Relaxed structures from a DFT study of interstitial H in a stack of orthorhombic Hf0.5Zr0.5O2 between W(001) electrodes with 6.0 more O per nm²

They can include metastable forms and reference structures, such as a clean host or a free molecule. Learned potentials proposed many of the starting structures, and made any amorphous part.

A periodic cell (HHf30O136W78Zr30), relaxed in r2SCAN:
275
Lattice="11.3919 0 0 0.3881 11.6729 0 0.3466 0.543 26.3883" pbc="T T T"
W 9.286 4.96 0.007
W 2.363 6.02 0.036
W 6.747 6.904 0.039
W 4.113 8.762 0.037
W 8.528 9.476 0.028
W 9.98 0.452 0.128
W 2.997 1.543 0.104
W 0.453 3.199 0.066
W 7.072 4.598 1.541
W 6.33 9.171 1.549
W 7.766 0.108 1.59
W 0.776 0.96 1.59
W 5.218 2.012 1.573
W 9.596 2.717 1.596
W 2.67 3.78 1.577
W 11.453 5.467 1.584
W 4.51 6.502 1.582
W 8.94 7.235 1.571
W 1.957 8.25 1.571
W 10.724 9.907 1.576
W 3.786 10.988 1.586
W 4.868 4.195 3.148
W 6.714 6.869 3.144
W 9.975 0.542 3.213
W 3.021 1.499 3.194
W 7.42 2.361 3.177
W 0.437 3.244 3.189
W 9.257 5.029 3.159
W 2.28 5.976 3.165
W 11.108 7.74 3.162
W 4.143 8.694 3.164
W 8.546 9.543 3.165
W 1.56 10.457 3.177
W 5.974 11.383 3.162
W 4.488 6.419 4.64
W 0.81 1.031 4.726
W 5.235 1.93 4.735
W 9.622 2.804 4.729
W 2.649 3.723 4.663
W 7.055 4.596 4.698
W 11.451 5.501 4.707
W 8.894 7.299 4.687
W 1.924 8.212 4.67
W 6.338 9.112 4.684
W 10.75 10.008 4.705
W 3.784 10.922 4.681
W 7.782 0.117 4.761
W 9.951 0.64 6.338
W 3.052 1.438 6.333
W 7.404 2.355 6.348
W 4.848 4.181 6.297
W 9.235 5.039 6.281
W 2.269 5.964 6.273
W 6.662 6.834 6.252
W 11.086 7.76 6.267
W 4.113 8.648 6.296
W 8.594 9.568 6.308
W 1.609 10.453 6.293
W 5.976 11.289 6.317
W 0.457 3.305 6.35
W 4.447 6.438 7.641
W 2.686 3.728 7.665
W 3.781 10.817 7.745
W 0.765 0.994 7.809
W 8.755 7.232 7.804
W 1.743 8.061 7.79
W 6.409 9.086 7.782
W 10.824 10.119 7.765
W 5.387 1.865 7.914
W 9.693 2.969 7.94
W 7.121 4.643 7.882
W 11.318 5.735 7.927
W 8.147 11.521 8.123
O 6.177 0.719 9.305
O 8.394 3.864 9.341
O 9.868 6.382 9.282
O 11.812 11.427 9.34
O 10.598 9.069 9.45
O 1.689 1.753 9.506
O 2.761 4.238 9.508
O 4.23 6.688 9.545
O 7.774 7.822 9.53
O 5.51 9.253 9.514
O 8.859 1.022 9.559
O 6.33 5.208 9.738
O 3.364 10.624 9.684
O 1.775 8.196 9.8
O 4.888 2.84 9.854
O 10.666 2.98 9.852
O 0.631 5.548 9.913
O 8.233 10.473 9.972
Zr 3.684 8.506 10.44
Zr 8.126 5.889 10.458
Zr 10.172 10.818 10.537
Zr 1.073 3.656 10.59
Zr 4.438 4.864 10.581
Zr 11.329 7.413 10.55
Zr 2.119 11.84 10.757
Zr 8.904 2.471 10.912
Zr 7.023 9.151 10.956
Zr 5.257 1.291 11.069
O 7.097 1.888 11.869
O 8.246 4.332 11.936
O 9.791 6.484 11.877
O 3.677 6.679 11.902
O 10.612 9.038 11.924
O 6.23 11.125 11.899
O 0.604 11.185 11.937
O 1.245 1.925 12.018
O 2.879 4.112 11.966
O 5.178 8.777 11.962
O 3.424 0.513 12.061
O 7.293 7.261 12.111
O 2.78 9.647 12.191
O 9.245 0.361 12.265
O 5.594 5.033 12.402
O 1.075 7.367 12.43
O 0.465 4.649 12.463
O 10.055 2.718 12.616
O 8.154 9.698 12.626
O 4.877 2.47 12.743
Hf 2.137 5.767 13.136
Hf 5.359 6.977 13.145
Hf 4.559 10.408 13.143
Hf 9.967 4.719 13.205
Hf 9.163 8.029 13.202
Hf 0.93 9.339 13.152
Hf 7.843 11.681 13.208
Hf 11.083 1.085 13.275
Hf 2.907 2.417 13.268
Hf 6.626 3.501 13.259
O 7.26 1.73 14.43
O 3.663 6.537 14.445
O 5.169 8.731 14.417
O 0.671 11.028 14.447
O 6.058 11.237 14.42
O 1.207 1.862 14.532
O 2.76 4.05 14.525
O 8.155 4.243 14.478
O 9.676 6.373 14.463
O 10.583 8.854 14.467
O 3.383 10.487 14.839
O 6.104 6.104 14.909
O 7.898 8.106 14.924
O 1.641 8.441 14.927
O 9.947 1.118 15.011
O 3.645 1.42 14.977
O 10.582 3.811 15.039
O 1.01 5.801 14.957
O 8.516 10.825 14.995
O 5.541 3.501 15.084
Zr 5.541 1.446 15.731
Zr 3.502 8.427 15.731
Zr 6.828 9.661 15.71
Zr 8.879 2.685 15.756
Zr 1.054 3.792 15.813
Zr 4.384 5.014 15.788
Zr 7.958 6.105 15.754
Zr 11.341 7.315 15.762
Zr 10.4 10.764 15.781
Zr 2.372 11.983 15.803
O 7.349 1.923 17.008
O 8.238 4.434 17.029
O 9.773 6.612 17.017
O 3.774 6.788 17.037
O 5.305 8.946 16.992
O 10.702 9.094 17.018
O 0.807 11.297 17.005
O 6.196 11.432 16.987
O 1.358 2.119 17.089
O 2.88 4.292 17.111
O 2.855 9.497 17.427
O 3.145 0.391 17.547
O 4.903 2.418 17.525
O 10.057 2.729 17.526
O 0.425 4.806 17.539
O 5.59 5.073 17.516
O 7.328 7.113 17.51
O 1.124 7.385 17.508
O 8.023 9.722 17.468
O 9.79 11.768 17.546
Hf 11.13 1.169 18.304
Hf 6.63 3.484 18.267
Hf 9.916 4.744 18.292
Hf 5.447 7.061 18.314
Hf 9.045 8.151 18.279
Hf 0.985 9.414 18.255
Hf 4.603 10.474 18.275
Hf 7.883 11.73 18.251
Hf 3.029 2.417 18.357
Hf 2.135 5.822 18.37
O 7.255 1.727 19.548
O 5.139 8.723 19.549
O 10.572 8.896 19.539
O 0.694 11.057 19.515
O 6.117 11.201 19.527
O 1.239 1.848 19.647
O 8.152 4.207 19.563
O 9.632 6.404 19.564
O 3.675 6.498 19.618
O 2.691 4.024 19.695
O 1.656 8.437 19.944
O 9.97 1.165 20.027
O 5.45 3.492 19.972
O 10.624 3.804 20.004
O 6.111 6.119 20.041
O 7.89 8.164 20.02
O 3.417 10.469 20.011
O 8.545 10.794 19.995
O 3.712 1.417 20.056
O 0.973 5.812 20.096
Zr 5.599 1.43 20.798
Zr 8.92 2.698 20.84
Zr 11.3 7.381 20.812
Zr 10.401 10.794 20.78
Zr 4.414 4.949 20.914
Zr 7.941 6.147 20.876
Zr 3.464 8.464 20.863
Zr 6.866 9.696 20.875
Zr 2.419 11.99 20.853
Zr 0.995 3.788 21.008
O 0.842 11.223 22.043
O 8.263 4.467 22.137
O 9.817 6.65 22.148
O 5.317 8.986 22.129
O 10.699 9.17 22.127
O 6.238 11.479 22.098
O 7.424 1.961 22.191
O 3.767 6.816 22.214
O 1.426 2.085 22.294
O 4.992 2.585 22.409
O 10.328 2.906 22.407
O 2.916 4.318 22.352
O 1.233 7.581 22.402
O 5.745 5.16 22.492
O 8.145 9.841 22.535
O 9.829 11.978 22.473
O 7.366 7.279 22.577
O 2.876 9.543 22.56
O 3.647 12.098 22.582
O 0.49 5.01 22.657
Hf 11.116 1.151 23.224
Hf 3.249 2.369 23.382
Hf 6.66 3.537 23.382
Hf 9.935 4.815 23.367
Hf 2.148 6.076 23.356
Hf 5.503 7.087 23.388
Hf 9.124 8.224 23.429
Hf 0.973 9.524 23.357
Hf 4.633 10.483 23.419
Hf 7.92 11.792 23.4
O 9.326 6.374 24.645
O 10.789 8.797 24.631
O 6.266 11.031 24.601
O 0.953 11.307 24.568
O 5.162 3.801 24.741
O 8.273 3.874 24.684
O 5.022 8.63 24.661
O 3.714 6.03 24.773
O 4.152 1.302 24.927
O 6.978 1.664 24.864
O 10.257 1.816 24.862
O 1.538 7.43 24.949
O 9.113 11.075 24.877
O 2.075 2.932 25.004
O 6.352 6.224 25.033
O 10.962 4.505 25.092
O 7.971 8.646 25.08
O 3.287 10.33 25.064
W 5.21 4.888 26.29
H 1.142 5.588 26.251
W 6.272 12.054 26.29
W 7.763 2.893 26.366
W 11.589 8.274 26.381
W 1.903 10.912 26.372

A periodic cell (HHf30O136W78Zr30), relaxed in r2SCAN:
275
Lattice="11.3919 0 0 0.3881 11.6729 0 0.3466 0.543 26.3883" pbc="T T T"
W 6.725 6.91 0.031
W 11.144 7.586 0.002
W 8.49 9.48 0.039
W 9.898 0.388 0.117
W 2.907 1.421 0.129
W 0.389 3.157 0.083
W 2.274 5.968 0.088
W 4.071 8.728 0.05
W 7.042 4.59 1.544
W 1.884 8.204 1.542
W 7.714 0.082 1.594
W 0.705 0.916 1.6
W 5.182 1.975 1.586
W 9.55 2.685 1.598
W 2.604 3.723 1.595
W 11.41 5.399 1.599
W 4.461 6.461 1.569
W 8.9 7.213 1.57
W 6.282 9.143 1.551
W 10.689 9.864 1.564
W 3.743 10.935 1.608
W 4.826 4.161 3.135
W 6.668 6.838 3.142
W 9.924 0.505 3.211
W 2.978 1.462 3.203
W 7.374 2.337 3.177
W 0.385 3.202 3.205
W 9.212 4.999 3.167
W 2.235 5.938 3.173
W 11.067 7.7 3.171
W 4.099 8.654 3.167
W 8.504 9.511 3.167
W 1.516 10.414 3.181
W 5.932 11.349 3.17
W 4.45 6.382 4.634
W 0.768 0.992 4.727
W 5.195 1.902 4.738
W 9.578 2.771 4.736
W 2.612 3.685 4.669
W 7.015 4.568 4.699
W 11.411 5.466 4.713
W 8.855 7.272 4.687
W 1.882 8.179 4.665
W 6.3 9.083 4.685
W 10.709 9.975 4.698
W 3.744 10.887 4.685
W 8.13 11.767 4.762
W 9.914 0.609 6.339
W 3.02 1.405 6.337
W 4.809 4.149 6.296
W 9.196 5.009 6.284
W 2.228 5.93 6.278
W 6.621 6.801 6.253
W 11.054 7.732 6.274
W 4.075 8.616 6.297
W 8.558 9.543 6.313
W 1.573 10.422 6.295
W 5.942 11.256 6.323
W 7.366 2.329 6.352
W 0.415 3.271 6.355
W 4.401 6.412 7.638
W 2.648 3.695 7.671
W 3.757 10.785 7.743
W 0.735 0.97 7.8
W 8.729 7.208 7.797
W 1.726 8.04 7.789
W 6.382 9.042 7.78
W 10.787 10.087 7.758
W 5.349 1.846 7.916
W 9.659 2.94 7.944
W 7.09 4.619 7.886
W 11.279 5.713 7.929
W 8.121 11.515 8.119
O 6.158 0.709 9.305
O 8.368 3.853 9.346
O 9.843 6.378 9.286
O 11.798 11.426 9.342
O 8.846 1.029 9.547
O 1.673 1.759 9.493
O 2.746 4.236 9.508
O 4.213 6.682 9.544
O 7.738 7.819 9.51
O 10.578 9.06 9.454
O 5.488 9.249 9.519
O 6.314 5.201 9.745
O 3.345 10.623 9.684
O 4.869 2.832 9.849
O 1.763 8.189 9.799
O 10.654 2.98 9.857
O 0.61 5.544 9.913
O 8.223 10.476 9.969
Zr 3.674 8.502 10.442
Zr 8.107 5.887 10.457
Zr 11.319 7.409 10.55
Zr 10.164 10.818 10.533
Zr 1.061 3.658 10.592
Zr 4.425 4.863 10.581
Zr 2.112 11.851 10.75
Zr 8.901 2.468 10.915
Zr 7.014 9.154 10.948
Zr 5.252 1.293 11.07
O 7.093 1.888 11.868
O 8.245 4.333 11.936
O 9.785 6.489 11.877
O 3.675 6.682 11.903
O 10.614 9.044 11.924
O 6.226 11.126 11.899
O 0.606 11.191 11.936
O 1.246 1.932 12.016
O 2.875 4.118 11.967
O 5.176 8.778 11.963
O 3.421 0.518 12.06
O 7.294 7.268 12.105
O 2.784 9.648 12.197
O 9.247 0.373 12.256
O 5.593 5.04 12.404
O 1.072 7.371 12.431
O 0.466 4.658 12.469
O 10.056 2.726 12.623
O 8.156 9.704 12.618
O 4.879 2.48 12.742
Hf 2.141 5.775 13.138
Hf 5.363 6.983 13.143
Hf 0.933 9.346 13.149
Hf 4.563 10.412 13.14
Hf 9.967 4.728 13.203
Hf 9.169 8.039 13.199
Hf 7.845 11.687 13.202
Hf 11.089 1.092 13.274
Hf 2.911 2.425 13.266
Hf 6.63 3.508 13.256
O 7.271 1.738 14.426
O 3.672 6.546 14.446
O 5.179 8.74 14.419
O 0.679 11.035 14.446
O 6.068 11.245 14.42
O 1.216 1.869 14.531
O 2.769 4.058 14.525
O 8.163 4.252 14.478
O 9.686 6.383 14.463
O 10.591 8.862 14.467
O 3.395 10.497 14.843
O 6.118 6.117 14.907
O 7.909 8.118 14.922
O 1.655 8.453 14.927
O 9.96 1.128 15.012
O 3.658 1.433 14.975
O 10.596 3.826 15.04
O 1.025 5.813 14.964
O 8.531 10.836 14.987
O 5.553 3.511 15.082
Zr 5.556 1.457 15.727
Zr 3.514 8.441 15.733
Zr 6.844 9.673 15.707
Zr 8.897 2.698 15.752
Zr 1.067 3.805 15.814
Zr 4.401 5.027 15.785
Zr 7.971 6.119 15.755
Zr 11.358 7.33 15.763
Zr 10.412 10.776 15.781
Zr 2.39 11.995 15.802
O 7.37 1.935 17.003
O 8.262 4.448 17.028
O 9.795 6.626 17.017
O 3.793 6.802 17.04
O 5.328 8.958 16.995
O 10.725 9.109 17.018
O 0.829 11.31 17.006
O 6.217 11.446 16.987
O 1.38 2.133 17.09
O 2.904 4.305 17.11
O 2.88 9.512 17.433
O 3.17 0.406 17.542
O 4.929 2.436 17.521
O 10.083 2.745 17.524
O 0.453 4.823 17.544
O 5.616 5.092 17.509
O 7.354 7.133 17.511
O 1.147 7.403 17.513
O 8.051 9.741 17.462
O 9.817 11.786 17.549
Hf 7.907 11.747 18.246
Hf 11.159 1.187 18.304
Hf 6.657 3.502 18.258
Hf 9.943 4.761 18.288
Hf 5.472 7.082 18.311
Hf 9.074 8.171 18.278
Hf 1.008 9.435 18.258
Hf 4.632 10.492 18.276
Hf 3.057 2.434 18.351
Hf 2.166 5.841 18.369
O 7.292 1.748 19.543
O 10.606 8.913 19.537
O 0.72 11.078 19.517
O 6.152 11.214 19.529
O 8.181 4.231 19.562
O 9.668 6.424 19.563
O 3.706 6.516 19.623
O 5.17 8.741 19.555
O 1.272 1.867 19.652
O 2.724 4.041 19.691
O 10.001 1.194 20.028
O 3.752 1.433 20.044
O 5.482 3.514 19.958
O 10.66 3.827 20.002
O 6.147 6.142 20.032
O 7.926 8.189 20.021
O 1.69 8.462 19.953
O 3.45 10.493 20.011
O 8.578 10.818 19.993
O 1.014 5.837 20.103
Zr 5.64 1.446 20.794
Zr 8.953 2.727 20.839
Zr 11.342 7.405 20.812
Zr 10.427 10.834 20.778
Zr 4.458 4.965 20.91
Zr 7.978 6.167 20.865
Zr 3.502 8.492 20.864
Zr 6.91 9.723 20.891
Zr 2.475 12.024 20.866
Zr 1.037 3.799 21
O 0.877 11.273 22.044
O 8.313 4.496 22.139
O 9.858 6.682 22.144
O 5.352 9.028 22.144
O 10.734 9.207 22.11
O 6.298 11.512 22.102
O 7.469 1.993 22.192
O 3.815 6.851 22.231
O 1.489 2.12 22.298
O 5.033 2.611 22.379
O 10.37 2.932 22.407
O 2.958 4.344 22.351
O 1.272 7.622 22.429
O 5.802 5.193 22.469
O 2.906 9.592 22.545
O 8.2 9.875 22.546
O 9.877 12.012 22.488
O 3.318 0.464 22.592
O 0.523 5.032 22.644
O 7.411 7.32 22.559
Hf 11.166 1.207 23.232
Hf 2.179 6.08 23.342
Hf 0.997 9.585 23.308
Hf 3.324 2.412 23.422
Hf 6.693 3.557 23.387
Hf 9.977 4.85 23.36
Hf 5.565 7.123 23.358
Hf 9.173 8.248 23.433
Hf 7.97 11.828 23.417
Hf 4.663 10.516 23.451
O 5.098 3.797 24.636
O 9.371 6.4 24.631
O 10.868 8.786 24.609
O 6.327 11.035 24.598
O 0.983 11.305 24.587
O 8.307 3.92 24.71
O 5.064 8.611 24.68
O 6.993 1.704 24.843
O 3.654 5.975 24.836
O 10.327 1.839 24.882
O 9.185 11.122 24.915
O 4.188 1.268 24.951
O 2.027 2.866 25.014
O 6.366 6.18 24.998
O 1.425 7.179 25.009
O 11.015 4.526 25.094
O 7.989 8.648 25.069
O 3.292 10.298 25.06
W 5.235 4.916 26.214
H 3.615 3.991 26.34
W 6.227 12.052 26.292
W 7.72 2.929 26.37
W 9.628 5.499 26.384
W 1.915 10.988 26.378
